Relaxed crystal structures

Ag2Cd7S8 (I-4m2), relaxed in r2SCAN+rVV10:
{"group": "I-4m2", "cell": {"a": 8.313, "c": 12.111}, "sites": [["Cd", "2b", 0, 0, 0.5], ["Cd", "4f", 0, 0.5, 0.0234], ["Cd", "8h", 0.2578, 0.7578, 0.25], ["Ag", "4e", 0, 0, 0.1118], ["S", "8i", 0.2805, 0, 0.1243], ["S", "8i", 0.2414, 0, 0.6324]]}

BaZnS2 (Pnma), relaxed in r2SCAN+rVV10:
{"group": "Pnma", "cell": {"a": 7.009, "b": 4.023, "c": 13.863}, "sites": [["Ba", "4c", 0.269, 0.75, 0.3728], ["Zn", "4c", 0.757, 0.25, 0.3617], ["S", "4c", 0.0129, 0.25, 0.2548], ["S", "4c", 0.7445, 0.75, 0.4494]]}

Cs2Cd3S4 (Ibam), relaxed in r2SCAN+rVV10:
{"group": "Ibam", "cell": {"a": 6.218, "b": 11.766, "c": 14.23}, "sites": [["Cs", "8j", 0.7658, 0.1188, 0], ["Cd", "4b", 0.5, 0, 0.25], ["Cd", "8g", 0, 0.2154, 0.25], ["S", "16k", 0.2835, 0.1344, 0.1452]]}

Ag2Cd7S8 (P-4m2), relaxed in r2SCAN+rVV10:
{"group": "P-4m2", "cell": {"a": 4.132, "c": 23.975}, "sites": [["Ag", "1a", 0, 0, 0], ["Ag", "1b", 0.5, 0.5, 0], ["Cd", "1c", 0.5, 0.5, 0.5], ["Cd", "2e", 0, 0, 0.1337], ["Cd", "2e", 0, 0, 0.3778], ["Cd", "2f", 0.5, 0.5, 0.2555], ["S", "2g", 0, 0.5, 0.0701], ["S", "2g", 0, 0.5, 0.3167], ["S", "2g", 0, 0.5, 0.5611], ["S", "2g", 0, 0.5, 0.8056]]}

Cs2Cd6S7 (P42nm), relaxed in r2SCAN+rVV10:
{"group": "P4_2nm", "cell": {"a": 13.913, "c": 4.162}, "sites": [["Cs", "4c", 0.3466, 0.3466, 0.5], ["Cd", "8d", 0.0836, 0.3477, -0.0229], ["Cd", "4c", 0.1159, 0.1159, 0.4453], ["S", "2a", 0, 0, 0.641], ["S", "4c", 0.1912, 0.1912, -0.0356], ["S", "8d", 0.1933, 0.4894, -0.0225]]}

Cs2Cd6S7 (P-421m), relaxed in r2SCAN+rVV10:
{"group": "P-42_1m", "cell": {"a": 13.91, "c": 4.161}, "sites": [["Cs", "4e", 0.3481, 0.8481, 0.2238], ["Cd", "8f", 0.084, 0.8481, 0.747], ["Cd", "4e", 0.1166, 0.6166, 0.2077], ["S", "2c", 0, 0.5, 0.396], ["S", "4e", 0.1918, 0.6918, 0.724], ["S", "8f", 0.1934, 0.99, 0.7522]]}

Cs2Cd3S4 (P42/mcm), relaxed in r2SCAN+rVV10:
{"group": "P4_2/mcm", "cell": {"a": 6.079, "c": 14.035}, "sites": [["Cs", "4j", 0.2557, 0.2557, 0.5], ["Cd", "2b", 0, 0, 0.25], ["Cd", "4e", 0, 0.5, 0.25], ["S", "8o", 0.2443, 0.2443, 0.1462]]}

Cs2Cd3S4 (Ibam), relaxed in r2SCAN+rVV10:
{"group": "Ibam", "cell": {"a": 6.151, "b": 23.843, "c": 14.164}, "sites": [["Cs", "8j", 0.751, 0.0641, 0], ["Cs", "8j", 0.2772, 0.1843, 0], ["Cd", "4a", 0, 0, 0.25], ["Cd", "4b", 0.5, 0, 0.25], ["Cd", "8g", 0, 0.1277, 0.25], ["Cd", "8g", 0, 0.2688, 0.25], ["S", "16k", 0.246, 0.0619, 0.148], ["S", "16k", 0.2122, 0.1934, 0.3567]]}

Cs2Cd3S4 (Ibam), relaxed in r2SCAN:
{"group": "Ibam", "cell": {"a": 6.214, "b": 24.069, "c": 14.345}, "sites": [["Cs", "8j", 0.7523, 0.064, 0], ["Cs", "8j", 0.2761, 0.1846, 0], ["Cd", "4a", 0, 0, 0.25], ["Cd", "4b", 0.5, 0, 0.25], ["Cd", "8g", 0, 0.1277, 0.25], ["Cd", "8g", 0, 0.2684, 0.25], ["S", "16k", 0.2446, 0.0616, 0.1499], ["S", "16k", 0.2116, 0.1936, 0.3544]]}

Cs2Cd3S4 (Pnma), relaxed in r2SCAN+rVV10:
{"group": "Pnma", "cell": {"a": 14.71, "b": 10.865, "c": 6.518}, "sites": [["Cs", "4b", 0, 0, 0.5], ["Cs", "4c", 0.4625, 0.25, 0.5085], ["Cd", "4c", 0.2084, 0.25, 0.2196], ["Cd", "8d", 0.254, 0.4068, 0.7826], ["S", "4c", 0.3527, 0.25, 1.0039], ["S", "4c", 0.1574, 0.25, 0.5818], ["S", "8d", 0.1439, 0.4602, 1.0701]]}

Cs2Cd3S4 (Ccce), relaxed in r2SCAN+rVV10:
{"group": "Ccce", "origin": 1, "cell": {"a": 6.257, "b": 14.267, "c": 11.705}, "sites": [["Cs", "8h", 0.25, 0.25, 0.8813], ["Cd", "4b", 0, 0, 0.5], ["Cd", "8g", 0, 0, 0.2146], ["S", "16i", 0.2828, 0.1043, 0.1345]]}
